Relaxed structures from a DFT study of these cases:
- HfCl4 adsorbed on a full inhibitor layer of p-toluidine (bound by toluidine → C7H8N* + ½ H2; 2.0 per nm²) on bare W(110)
- the reaction HfCl4 → HfCl3* + Cl* at a full inhibitor layer of p-toluidine (bound by toluidine → C7H8N* + ½ H2; 2.0 per nm²) on bare W(110)
- the reaction [C7H7N]H* + HfCl4 → [C7H7N]HfCl3* + HCl at a full inhibitor layer of p-toluidine (bound by toluidine → C7H8N* + ½ H2; 2.0 per nm²) on bare W(110)
- HfCl4 adsorbed on a full inhibitor layer of p-toluidine (bound by toluidine → C7H8N* + ½ H2; 2.0 per nm²), less one molecule per cell, on bare W(110)

They can include metastable forms and reference structures, such as a clean host or a free molecule. Learned potentials proposed many of the starting structures, and made any amorphous part.

A slab (C21Cl4H24HfN3W84), relaxed in r2SCAN+rVV10 with the first 42 atoms held:
137
Lattice="12.9382 0 0 -5.9863 11.47 0 0 0 27.5" pbc="T T F"
W 3.862 0.273 6
W 11.586 0.819 6
W 6.373 1.365 6
W 1.159 1.912 6
W 8.883 2.458 6
W 3.669 3.004 6
W -1.545 3.55 6
W 6.179 4.096 6
W 0.965 4.643 6
W 8.69 5.189 6
W 3.476 5.735 6
W -1.738 6.281 6
W 5.986 6.827 6
W 0.772 7.374 6
W 8.497 7.92 6
W 3.283 8.466 6
W -1.931 9.012 6
W 5.793 9.558 6
W 0.579 10.104 6
W -4.635 10.651 6
W 3.09 11.197 6
W 0 0 8.235
W 7.724 0.546 8.235
W 2.51 1.092 8.235
W 10.235 1.639 8.235
W 5.021 2.185 8.235
W -0.193 2.731 8.235
W 7.531 3.277 8.235
W 2.317 3.823 8.235
W 10.042 4.37 8.235
W 4.828 4.916 8.235
W -0.386 5.462 8.235
W 7.338 6.008 8.235
W 2.124 6.554 8.235
W -3.09 7.101 8.235
W 4.635 7.647 8.235
W -0.579 8.193 8.235
W 7.145 8.739 8.235
W 1.931 9.285 8.235
W -3.283 9.832 8.235
W 4.441 10.378 8.235
W -0.772 10.924 8.235
W 8.499 7.915 10.447
W 3.874 0.278 10.461
W 11.581 0.821 10.51
W 6.38 1.366 10.467
W 1.164 1.897 10.485
W 8.892 2.452 10.493
W 3.664 3.008 10.455
W -1.522 3.558 10.482
W 6.165 4.078 10.456
W 0.959 4.615 10.479
W 8.67 5.17 10.459
W 3.47 5.732 10.486
W -1.765 6.271 10.458
W 5.99 6.836 10.469
W 0.77 7.344 10.473
W 3.279 8.486 10.478
W -1.924 9.012 10.466
W 5.79 9.567 10.491
W 0.595 10.112 10.476
W -4.648 10.632 10.465
W 3.1 11.2 10.466
W 2.537 1.016 12.584
W 4.788 4.927 12.628
W 7.287 5.998 12.574
W -3.123 7.068 12.6
W -0.639 8.194 12.627
W 1.898 9.266 12.6
W -3.266 9.759 12.622
W 0.054 0.012 12.741
W 7.747 0.551 12.71
W 10.239 1.661 12.658
W 5.013 2.213 12.686
W 7.506 3.296 12.7
W 2.349 3.755 12.673
W 9.991 4.389 12.687
W -0.402 5.568 12.713
W 2.082 6.56 12.654
W 4.592 7.632 12.716
W 7.195 8.724 12.709
W 4.439 10.382 12.742
W -0.765 10.923 12.724
W -0.176 2.682 12.771
C -1.541 9.712 14.405
C 4.511 0.829 14.561
C 9.801 5.471 14.626
C 4.138 6.393 14.575
C 0.701 10.997 14.639
C 6.674 1.981 14.746
C 0.827 3.913 14.69
C -1.801 4.878 14.715
C 0.637 5.362 14.747
C 6.319 7.629 14.712
H -2.622 9.702 14.726
C -1.6 3.414 14.776
H 4.698 5.459 14.831
H -3.089 6.571 14.815
H -1.048 8.777 14.767
C 6.273 10.072 14.782
H 3.463 0.825 14.883
C 7.435 0.753 14.881
C 5.23 2.066 14.856
N 7.404 3.192 14.948
N 2.195 3.546 14.909
C -0.708 5.799 14.915
C 4.871 7.623 14.862
C 4.15 8.874 14.858
C 7.042 8.86 14.917
C 4.828 10.146 14.933
C -0.796 10.984 14.949
C -0.223 2.964 14.964
H 3.144 6.377 15.024
H 6.825 6.704 15.019
H 1.188 10.089 14.992
N 6.965 11.296 14.951
H 3.117 8.826 15.193
H 2.301 2.598 15.256
H 10.595 2.823 15.317
H 9.015 5.071 15.262
H 1.387 5.965 15.254
H 12.372 0.524 15.4
H 8.277 3.048 15.441
H 6.851 3.918 15.388
H -0.907 6.735 15.418
H -5.081 11.205 15.439
H 2.679 4.193 15.527
H 7.961 8.864 15.491
H 8.267 0.735 15.581
H 4.809 2.782 15.558
H 4.434 10.897 15.614
H -0.012 2.194 15.698
Cl 2.563 0.017 16.995
Cl 0.573 8.635 16.952
Hf -1.35 10.107 16.98
Cl -2.777 8.196 17.262
Cl -0.447 11.443 18.672

A slab (C21H24N3W84), relaxed in r2SCAN+rVV10 with the first 42 atoms held:
132
Lattice="12.9382 0 0 -5.9863 11.47 0 0 0 22.5" pbc="T T F"
W 3.862 0.273 6
W 11.586 0.819 6
W 6.373 1.365 6
W 1.159 1.912 6
W 8.883 2.458 6
W 3.669 3.004 6
W -1.545 3.55 6
W 6.179 4.096 6
W 0.965 4.643 6
W 8.69 5.189 6
W 3.476 5.735 6
W -1.738 6.281 6
W 5.986 6.827 6
W 0.772 7.374 6
W 8.497 7.92 6
W 3.283 8.466 6
W -1.931 9.012 6
W 5.793 9.558 6
W 0.579 10.104 6
W -4.635 10.651 6
W 3.09 11.197 6
W 0 0 8.235
W 7.724 0.546 8.235
W 2.51 1.092 8.235
W 10.235 1.639 8.235
W 5.021 2.185 8.235
W -0.193 2.731 8.235
W 7.531 3.277 8.235
W 2.317 3.823 8.235
W 10.042 4.37 8.235
W 4.828 4.916 8.235
W -0.386 5.462 8.235
W 7.338 6.008 8.235
W 2.124 6.554 8.235
W -3.09 7.101 8.235
W 4.635 7.647 8.235
W -0.579 8.193 8.235
W 7.145 8.739 8.235
W 1.931 9.285 8.235
W -3.283 9.832 8.235
W 4.441 10.378 8.235
W -0.772 10.924 8.235
W 8.502 7.917 10.45
W 3.869 0.284 10.454
W 11.579 0.819 10.507
W 6.379 1.367 10.476
W 1.161 1.898 10.481
W 8.891 2.451 10.502
W 3.664 3.007 10.456
W -1.524 3.561 10.48
W 6.162 4.074 10.461
W 0.96 4.62 10.476
W 8.667 5.17 10.458
W 3.469 5.735 10.482
W -1.763 6.27 10.461
W 5.992 6.836 10.468
W 0.763 7.347 10.477
W 3.281 8.485 10.477
W -1.924 9.013 10.47
W 5.792 9.566 10.49
W 0.602 10.111 10.47
W -4.643 10.627 10.471
W 3.098 11.203 10.467
W 2.529 1.023 12.574
W 4.783 4.922 12.625
W 7.288 5.991 12.569
W -3.119 7.075 12.595
W -0.626 8.196 12.631
W 1.91 9.266 12.595
W -3.258 9.77 12.638
W 0.046 0.008 12.728
W 7.751 0.543 12.729
W 10.231 1.663 12.663
W 4.994 2.211 12.71
W 7.5 3.291 12.703
W 2.336 3.761 12.662
W 9.995 4.388 12.693
W -0.39 5.561 12.728
W 2.099 6.554 12.655
W 4.602 7.635 12.716
W 7.194 8.722 12.716
W 4.435 10.389 12.74
W -0.769 10.918 12.702
W -0.175 2.681 12.75
C 4.088 6.401 14.547
C -1.498 9.776 14.501
C 9.749 5.494 14.621
C 4.52 0.813 14.713
C 6.671 1.988 14.742
C 0.754 3.906 14.681
C -1.863 4.889 14.733
C 6.285 7.614 14.707
C -1.685 3.422 14.767
C 0.579 5.351 14.79
H 4.628 5.455 14.812
H -3.135 6.601 14.784
C 4.135 8.887 14.835
H -2.569 9.77 14.82
C 6.272 10.059 14.762
C 0.675 11.009 14.789
C 7.429 0.758 14.92
C 5.227 2.067 14.9
C -0.299 2.952 14.938
N 7.401 3.201 14.938
N 2.129 3.543 14.892
C -0.76 5.799 14.938
C 4.835 7.622 14.862
C 7.024 8.836 14.919
H -0.997 8.855 14.862
C 4.827 10.154 14.926
C -0.776 11.009 14.85
N 6.979 11.28 14.944
H 3.457 0.781 14.995
H 3.082 6.397 14.977
H 6.778 6.677 15
H 3.095 8.854 15.15
H 1.151 10.077 15.092
H 2.248 2.576 15.168
H 8.944 5.107 15.242
H 10.522 2.839 15.335
H 1.351 5.932 15.287
H -5.037 11.159 15.342
H 12.425 0.514 15.43
H 8.277 3.065 15.429
H 6.846 3.937 15.357
H -0.962 6.759 15.39
H 2.614 4.165 15.535
H 7.939 8.829 15.499
H 8.294 0.77 15.579
H 4.816 2.827 15.561
H 4.447 10.905 15.618
H -0.109 2.203 15.705

A slab (C21Cl4H24HfN3W84), relaxed in r2SCAN+rVV10 with the first 42 atoms held:
137
Lattice="12.9382 0 0 -5.9863 11.47 0 0 0 27.5" pbc="T T F"
W 3.862 0.273 6
W 11.586 0.819 6
W 6.373 1.365 6
W 1.159 1.912 6
W 8.883 2.458 6
W 3.669 3.004 6
W -1.545 3.55 6
W 6.179 4.096 6
W 0.965 4.643 6
W 8.69 5.189 6
W 3.476 5.735 6
W -1.738 6.281 6
W 5.986 6.827 6
W 0.772 7.374 6
W 8.497 7.92 6
W 3.283 8.466 6
W -1.931 9.012 6
W 5.793 9.558 6
W 0.579 10.104 6
W -4.635 10.651 6
W 3.09 11.197 6
W 0 0 8.235
W 7.724 0.546 8.235
W 2.51 1.092 8.235
W 10.235 1.639 8.235
W 5.021 2.185 8.235
W -0.193 2.731 8.235
W 7.531 3.277 8.235
W 2.317 3.823 8.235
W 10.042 4.37 8.235
W 4.828 4.916 8.235
W -0.386 5.462 8.235
W 7.338 6.008 8.235
W 2.124 6.554 8.235
W -3.09 7.101 8.235
W 4.635 7.647 8.235
W -0.579 8.193 8.235
W 7.145 8.739 8.235
W 1.931 9.285 8.235
W -3.283 9.832 8.235
W 4.441 10.378 8.235
W -0.772 10.924 8.235
W 8.666 5.175 10.448
W 8.51 7.911 10.444
W 3.874 0.28 10.461
W 11.573 0.805 10.496
W 6.375 1.363 10.489
W 1.159 1.892 10.467
W 8.89 2.452 10.509
W 3.653 3.012 10.458
W -1.539 3.548 10.471
W 6.164 4.078 10.451
W 0.959 4.628 10.474
W 3.475 5.735 10.472
W -1.753 6.26 10.478
W 5.994 6.842 10.47
W 0.761 7.348 10.496
W 3.281 8.489 10.484
W -1.924 9.014 10.465
W 5.789 9.567 10.491
W 0.59 10.108 10.485
W -4.646 10.631 10.463
W 3.092 11.206 10.479
W 2.535 1.023 12.565
W -0.217 2.675 12.644
W 4.759 4.933 12.617
W 7.296 5.988 12.56
W 2.087 6.515 12.647
W -3.089 7.065 12.597
W 1.958 9.324 12.586
W -3.26 9.744 12.624
W 10.196 1.649 12.689
W 4.986 2.247 12.684
W 7.464 3.295 12.682
W 2.301 3.8 12.677
W 10.017 4.352 12.716
W 4.62 7.629 12.714
W -0.624 8.133 12.665
W 7.223 8.724 12.707
W -0.793 10.903 12.713
W -5.922 11.458 12.711
W 7.722 0.551 12.753
W -0.391 5.457 12.755
W 4.448 10.388 12.771
C 4.299 0.945 14.436
C -1.716 9.856 14.526
C 9.533 5.601 14.563
C 4.226 6.375 14.611
Cl 1.145 8.035 14.564
C 6.512 2.135 14.671
C 0.411 3.779 14.686
H -3.257 6.7 14.741
C 6.414 7.591 14.674
C 0.502 11.121 14.704
H 3.233 0.911 14.755
C -0.694 2.841 14.84
C 10.864 3.418 14.788
C -2.148 4.887 14.786
H 4.795 5.443 14.839
H -2.806 9.924 14.778
C 6.4 10.036 14.768
C 5.045 2.15 14.946
N 7.265 3.324 14.914
N 1.794 3.367 14.883
C 4.969 7.6 14.871
C 7.151 8.815 14.909
C 4.276 8.859 14.913
C 4.958 10.128 14.95
C -1.015 11.117 14.875
N -5.833 11.258 14.939
C 7.219 0.886 15.008
C 0.277 5.178 14.997
C -0.996 5.722 15.04
H 6.906 6.659 14.982
H -1.313 8.986 15.045
H 1.847 2.378 15.102
H 8.653 5.287 15.117
H 3.238 6.325 15.064
H 0.949 10.24 15.134
H 4.537 3.048 15.27
H 6.698 4.057 15.323
H 3.265 8.842 15.288
H 10.151 2.897 15.437
H -4.915 11.137 15.351
H 12.551 0.475 15.451
H 8.066 3.151 15.516
H 1.112 5.686 15.456
H -1.151 6.703 15.464
H 8.07 8.803 15.483
H 8.151 0.882 15.562
H -0.554 2.089 15.616
H 2.231 3.888 15.644
H 4.59 10.878 15.649
Hf 5.533 0.752 16.793
Cl 3.258 0.788 17.536
Cl 6.49 2.616 17.945
Cl 0.505 10.388 17.932

A slab (C21Cl4H24HfN3W84), relaxed in r2SCAN+rVV10 with the first 42 atoms held:
137
Lattice="12.9382 0 0 -5.9863 11.47 0 0 0 27.5" pbc="T T F"
W 3.862 0.273 6
W 11.586 0.819 6
W 6.373 1.365 6
W 1.159 1.912 6
W 8.883 2.458 6
W 3.669 3.004 6
W -1.545 3.55 6
W 6.179 4.096 6
W 0.965 4.643 6
W 8.69 5.189 6
W 3.476 5.735 6
W -1.738 6.281 6
W 5.986 6.827 6
W 0.772 7.374 6
W 8.497 7.92 6
W 3.283 8.466 6
W -1.931 9.012 6
W 5.793 9.558 6
W 0.579 10.104 6
W -4.635 10.651 6
W 3.09 11.197 6
W 0 0 8.235
W 7.724 0.546 8.235
W 2.51 1.092 8.235
W 10.235 1.639 8.235
W 5.021 2.185 8.235
W -0.193 2.731 8.235
W 7.531 3.277 8.235
W 2.317 3.823 8.235
W 10.042 4.37 8.235
W 4.828 4.916 8.235
W -0.386 5.462 8.235
W 7.338 6.008 8.235
W 2.124 6.554 8.235
W -3.09 7.101 8.235
W 4.635 7.647 8.235
W -0.579 8.193 8.235
W 7.145 8.739 8.235
W 1.931 9.285 8.235
W -3.283 9.832 8.235
W 4.441 10.378 8.235
W -0.772 10.924 8.235
W 8.508 7.915 10.443
W 3.866 0.282 10.464
W 11.582 0.825 10.525
W 6.379 1.368 10.482
W 1.153 1.879 10.483
W 8.879 2.458 10.515
W 3.654 3.006 10.453
W -1.551 3.551 10.488
W 6.156 4.073 10.467
W 0.956 4.61 10.465
W 8.658 5.176 10.46
W 3.471 5.748 10.457
W -1.759 6.264 10.464
W 5.995 6.832 10.461
W 0.754 7.348 10.472
W 3.277 8.494 10.467
W -1.917 9.011 10.468
W 5.792 9.567 10.477
W 0.609 10.113 10.473
W -4.635 10.621 10.47
W 3.103 11.22 10.474
W 2.539 1.048 12.6
W 2.307 3.808 12.585
W 4.748 4.908 12.616
W 7.273 5.99 12.571
W 2.121 6.55 12.614
W -3.084 7.073 12.601
W -0.581 8.153 12.636
W 1.935 9.289 12.593
W -3.238 9.757 12.627
W 7.75 0.557 12.739
W 10.273 1.66 12.732
W 4.975 2.21 12.728
W 7.46 3.307 12.72
W 9.996 4.395 12.727
W -0.368 5.452 12.745
W 4.612 7.644 12.687
W 7.192 8.702 12.704
W 4.451 10.389 12.735
W -0.758 10.896 12.689
W -5.91 11.416 12.713
W -0.149 2.69 12.773
C 3.93 6.415 14.426
C -1.493 9.749 14.482
C 9.77 5.792 14.613
C 6.194 7.534 14.632
C 4.46 0.783 14.692
C 0.298 4.21 14.704
H 4.395 5.436 14.727
C 6.294 9.972 14.749
C 6.572 2.018 14.764
C 11.504 2.421 14.781
C 10.46 3.451 14.812
C -2.061 4.848 14.754
H 2.887 6.44 14.818
H -2.845 6.848 14.781
C 4.737 7.592 14.833
C 4.1 8.901 14.79
H -2.568 9.731 14.797
C -0.799 10.997 14.835
C 0.65 11.039 14.805
C 7.376 0.809 14.921
C 5.136 2.044 14.92
N 7.253 3.259 14.945
C -0.673 5.293 14.89
H 6.652 6.572 14.907
C 6.989 8.717 14.893
H -0.995 8.828 14.857
C 4.853 10.133 14.909
N 7.068 11.147 14.921
H 3.396 0.73 14.97
C -0.035 2.81 14.967
H 1.31 4.443 15.044
H 3.06 8.912 15.114
H 1.145 10.124 15.127
H 11.216 1.468 15.222
H 8.872 5.577 15.194
H -4.925 10.946 15.224
H 6.648 3.977 15.332
H 12.649 0.373 15.535
H 1.741 1.914 15.468
H 4.672 2.808 15.533
H 8.095 3.168 15.504
H 9.66 3.246 15.525
H 7.879 8.652 15.508
H 8.223 0.848 15.603
H -0.43 6.09 15.584
H 4.507 10.878 15.622
N 0.842 2.138 15.895
H 5.121 6.441 16.654
Cl 5.551 5.462 17.395
Hf 0.33 2.302 17.801
Cl 11.427 0.871 18.074
Cl -0.183 4.514 18.308
Cl 2.188 1.514 18.933

A slab (C21Cl3H23HfN3W84), relaxed in r2SCAN+rVV10 with the first 42 atoms held:
135
Lattice="12.9382 0 0 -5.9863 11.47 0 0 0 27.5" pbc="T T F"
W 3.862 0.273 6
W 11.586 0.819 6
W 6.373 1.365 6
W 1.159 1.912 6
W 8.883 2.458 6
W 3.669 3.004 6
W -1.545 3.55 6
W 6.179 4.096 6
W 0.965 4.643 6
W 8.69 5.189 6
W 3.476 5.735 6
W -1.738 6.281 6
W 5.986 6.827 6
W 0.772 7.374 6
W 8.497 7.92 6
W 3.283 8.466 6
W -1.931 9.012 6
W 5.793 9.558 6
W 0.579 10.104 6
W -4.635 10.651 6
W 3.09 11.197 6
W 0 0 8.235
W 7.724 0.546 8.235
W 2.51 1.092 8.235
W 10.235 1.639 8.235
W 5.021 2.185 8.235
W -0.193 2.731 8.235
W 7.531 3.277 8.235
W 2.317 3.823 8.235
W 10.042 4.37 8.235
W 4.828 4.916 8.235
W -0.386 5.462 8.235
W 7.338 6.008 8.235
W 2.124 6.554 8.235
W -3.09 7.101 8.235
W 4.635 7.647 8.235
W -0.579 8.193 8.235
W 7.145 8.739 8.235
W 1.931 9.285 8.235
W -3.283 9.832 8.235
W 4.441 10.378 8.235
W -0.772 10.924 8.235
W 8.508 7.916 10.446
W 3.866 0.28 10.463
W 11.583 0.825 10.526
W 6.379 1.367 10.48
W 1.151 1.877 10.482
W 8.878 2.457 10.51
W 3.654 3.006 10.452
W -1.549 3.549 10.485
W 6.154 4.073 10.467
W 0.958 4.613 10.466
W 8.656 5.176 10.456
W 3.471 5.748 10.459
W -1.758 6.264 10.466
W 5.996 6.832 10.46
W 0.754 7.347 10.475
W 3.276 8.493 10.466
W -1.918 9.011 10.468
W 5.794 9.567 10.48
W 0.608 10.111 10.472
W -4.636 10.62 10.474
W 3.104 11.221 10.475
W 2.541 1.043 12.598
W 2.315 3.801 12.574
W 4.752 4.912 12.621
W 7.274 5.988 12.566
W 2.12 6.54 12.625
W -3.089 7.073 12.603
W -0.586 8.153 12.638
W 1.935 9.285 12.592
W -3.242 9.755 12.631
W 7.751 0.556 12.736
W 10.274 1.667 12.744
W 4.975 2.21 12.725
W 7.459 3.301 12.713
W 9.992 4.393 12.707
W -0.374 5.456 12.749
W 4.612 7.641 12.682
W 7.185 8.701 12.719
W 4.447 10.392 12.731
W -0.758 10.894 12.687
W -5.908 11.416 12.721
W -0.148 2.7 12.761
C 3.912 6.438 14.445
C -1.491 9.749 14.481
C 9.713 5.754 14.597
C 4.456 0.783 14.684
C -2.117 4.811 14.745
C 6.149 7.548 14.695
C 6.56 2.025 14.757
C 11.492 2.382 14.752
C 10.436 3.401 14.786
C 0.244 4.221 14.777
H 4.381 5.471 14.769
H 2.861 6.458 14.82
H -2.901 6.807 14.782
C 4.701 7.621 14.823
C 4.067 8.925 14.776
H -2.567 9.729 14.797
C 6.269 9.983 14.761
C -0.8 10.999 14.833
C 0.649 11.046 14.806
C 7.371 0.819 14.917
C 5.125 2.045 14.917
N 7.239 3.268 14.94
C -0.741 5.282 14.908
C 6.955 8.725 14.917
H -0.992 8.829 14.857
C 4.828 10.153 14.906
N 7.059 11.144 14.938
H 3.393 0.728 14.961
C -0.045 2.796 14.965
H 1.269 4.487 15.039
H 6.591 6.582 14.968
H 3.026 8.936 15.095
H 1.145 10.133 15.132
H 11.222 1.441 15.23
H 8.808 5.539 15.165
H -4.939 10.911 15.233
H 1.599 1.589 15.314
H 6.615 3.996 15.267
H 4.652 2.805 15.529
H 8.057 3.195 15.538
H 9.635 3.168 15.483
H 7.849 8.666 15.526
H 12.675 0.382 15.566
H 8.214 0.863 15.604
H -0.528 6.111 15.576
H 4.474 10.903 15.611
N 0.878 2.094 15.823
Hf 0.736 3.264 17.422
Cl 2.284 5.042 17.467
Cl -1.482 3.747 18.016
Cl 1.544 1.837 19.064

A slab (C14Cl4H16HfN2W84), relaxed in r2SCAN+rVV10 with the first 42 atoms held:
121
Lattice="12.9382 0 0 -5.9863 11.47 0 0 0 22.5" pbc="T T F"
W 3.862 0.273 6
W 11.586 0.819 6
W 6.373 1.365 6
W 1.159 1.912 6
W 8.883 2.458 6
W 3.669 3.004 6
W -1.545 3.55 6
W 6.179 4.096 6
W 0.965 4.643 6
W 8.69 5.189 6
W 3.476 5.735 6
W -1.738 6.281 6
W 5.986 6.827 6
W 0.772 7.374 6
W 8.497 7.92 6
W 3.283 8.466 6
W -1.931 9.012 6
W 5.793 9.558 6
W 0.579 10.104 6
W -4.635 10.651 6
W 3.09 11.197 6
W 0 0 8.235
W 7.724 0.546 8.235
W 2.51 1.092 8.235
W 10.235 1.639 8.235
W 5.021 2.185 8.235
W -0.193 2.731 8.235
W 7.531 3.277 8.235
W 2.317 3.823 8.235
W 10.042 4.37 8.235
W 4.828 4.916 8.235
W -0.386 5.462 8.235
W 7.338 6.008 8.235
W 2.124 6.554 8.235
W -3.09 7.101 8.235
W 4.635 7.647 8.235
W -0.579 8.193 8.235
W 7.145 8.739 8.235
W 1.931 9.285 8.235
W -3.283 9.832 8.235
W 4.441 10.378 8.235
W -0.772 10.924 8.235
W 3.861 0.284 10.467
W 11.579 0.814 10.502
W 6.375 1.37 10.481
W 1.155 1.884 10.471
W 8.882 2.449 10.502
W 3.656 3.008 10.457
W -1.546 3.548 10.464
W 6.153 4.077 10.469
W 0.962 4.629 10.468
W 8.667 5.173 10.471
W 3.469 5.74 10.482
W -1.748 6.272 10.468
W 5.996 6.831 10.467
W 0.766 7.364 10.46
W 8.506 7.91 10.458
W 3.281 8.489 10.469
W -1.924 9.009 10.482
W 5.797 9.562 10.481
W 0.6 10.113 10.469
W -4.64 10.618 10.47
W 3.095 11.206 10.464
W 2.52 1.042 12.567
W 2.302 3.805 12.629
W 4.758 4.906 12.643
W 7.288 5.993 12.567
W 2.118 6.529 12.628
W -3.098 7.078 12.63
W -0.598 8.175 12.628
W 1.924 9.274 12.594
W -3.259 9.765 12.643
W 7.747 0.549 12.723
W 10.265 1.69 12.703
W 4.992 2.203 12.727
W -0.163 2.702 12.677
W 7.495 3.286 12.717
W 10.002 4.382 12.676
W -0.382 5.469 12.659
W 4.612 7.641 12.699
W 7.173 8.722 12.728
W 4.433 10.4 12.722
W -0.767 10.901 12.699
W -5.963 11.442 12.718
C 3.953 6.467 14.513
C -1.506 9.776 14.514
C 4.528 0.819 14.756
C 6.697 1.973 14.773
H 4.451 5.521 14.836
C 4.707 7.684 14.849
C 6.158 7.672 14.762
C 4.029 8.963 14.793
H -2.576 9.78 14.834
C 6.18 10.128 14.773
C -0.777 11.007 14.849
C 0.671 10.997 14.797
C 7.442 0.733 14.92
C 5.258 2.055 14.925
N 7.444 3.175 14.945
H 2.908 6.461 14.882
H -1.029 8.847 14.885
C 6.918 8.89 14.927
C 4.736 10.216 14.919
N 6.901 11.346 14.945
Cl 1.01 2.855 15.033
Hf -1.396 3.8 14.96
Cl 9.592 5.5 15.028
H 3.478 0.82 15.059
H 6.645 6.741 15.065
H 2.982 8.94 15.093
H 1.135 10.058 15.097
Cl -0.12 5.908 15.233
H 12.341 0.608 15.392
H 8.346 3.028 15.392
H 6.925 3.92 15.394
H -5.137 11.23 15.393
H 4.827 2.846 15.528
H 7.819 8.875 15.529
H 4.329 11 15.549
H 8.325 0.735 15.55
Cl 10.54 2.15 16.444

A slab (C14Cl4H16HfN2W84), relaxed in r2SCAN+rVV10 with the first 42 atoms held:
121
Lattice="12.9382 0 0 -5.9863 11.47 0 0 0 22.5" pbc="T T F"
W 3.862 0.273 6
W 11.586 0.819 6
W 6.373 1.365 6
W 1.159 1.912 6
W 8.883 2.458 6
W 3.669 3.004 6
W -1.545 3.55 6
W 6.179 4.096 6
W 0.965 4.643 6
W 8.69 5.189 6
W 3.476 5.735 6
W -1.738 6.281 6
W 5.986 6.827 6
W 0.772 7.374 6
W 8.497 7.92 6
W 3.283 8.466 6
W -1.931 9.012 6
W 5.793 9.558 6
W 0.579 10.104 6
W -4.635 10.651 6
W 3.09 11.197 6
W 0 0 8.235
W 7.724 0.546 8.235
W 2.51 1.092 8.235
W 10.235 1.639 8.235
W 5.021 2.185 8.235
W -0.193 2.731 8.235
W 7.531 3.277 8.235
W 2.317 3.823 8.235
W 10.042 4.37 8.235
W 4.828 4.916 8.235
W -0.386 5.462 8.235
W 7.338 6.008 8.235
W 2.124 6.554 8.235
W -3.09 7.101 8.235
W 4.635 7.647 8.235
W -0.579 8.193 8.235
W 7.145 8.739 8.235
W 1.931 9.285 8.235
W -3.283 9.832 8.235
W 4.441 10.378 8.235
W -0.772 10.924 8.235
W -1.755 6.289 10.444
W 3.862 0.291 10.462
W 11.584 0.807 10.487
W 6.374 1.373 10.479
W 1.155 1.907 10.502
W 8.877 2.44 10.478
W 3.657 3.012 10.472
W -1.55 3.546 10.47
W 6.161 4.079 10.473
W 0.964 4.629 10.479
W 8.678 5.173 10.476
W 3.461 5.735 10.499
W 5.996 6.827 10.47
W 0.768 7.365 10.465
W 8.504 7.917 10.451
W 3.281 8.476 10.473
W -1.922 9.021 10.466
W 5.797 9.563 10.481
W 0.602 10.11 10.47
W -4.639 10.631 10.476
W 3.095 11.192 10.453
W 2.527 1.053 12.6
W 10.242 1.649 12.61
W 9.996 4.325 12.624
W 4.78 4.914 12.637
W -0.435 5.504 12.621
W 7.3 6.012 12.608
W -3.086 7.08 12.598
W -0.57 8.209 12.624
W 1.929 9.264 12.596
W -3.239 9.776 12.63
W 7.757 0.537 12.718
W 5.013 2.206 12.709
W -0.222 2.748 12.712
W 7.541 3.306 12.716
W 2.067 6.504 12.712
W 4.598 7.64 12.692
W 7.195 8.721 12.711
W 4.448 10.383 12.72
W -0.763 10.918 12.697
W -5.94 11.466 12.717
W 2.294 3.775 12.762
C 4.018 6.454 14.508
C -1.446 9.761 14.517
Cl -2.195 5.605 14.696
C 6.242 7.626 14.69
C 4.61 0.806 14.752
C 6.792 1.943 14.772
H 4.5 5.499 14.826
C 4.789 7.658 14.834
C 4.117 8.938 14.822
C 6.281 10.079 14.778
C -0.707 10.99 14.847
C 0.744 10.968 14.776
C 7.517 0.701 14.925
C 5.35 2.043 14.898
H 2.984 6.469 14.908
H -0.952 8.829 14.868
C 7.004 8.838 14.909
H -2.506 9.759 14.857
C 4.836 10.189 14.916
N 7.021 11.281 14.937
N 7.517 3.159 14.951
Hf 0.524 4.827 15.048
H 6.723 6.683 14.988
H 3.561 0.824 15.062
H 3.08 8.917 15.149
H 1.199 10.023 15.077
H -4.985 11.136 15.303
H 12.528 0.556 15.435
Cl -0.757 2.744 15.404
H 8.438 3.04 15.354
Cl 2.556 3.561 15.392
H 6.986 3.878 15.426
H 8.418 0.681 15.528
H 4.945 2.818 15.537
H 7.92 8.802 15.486
H 4.449 10.966 15.57
Cl 0.733 6.609 16.631
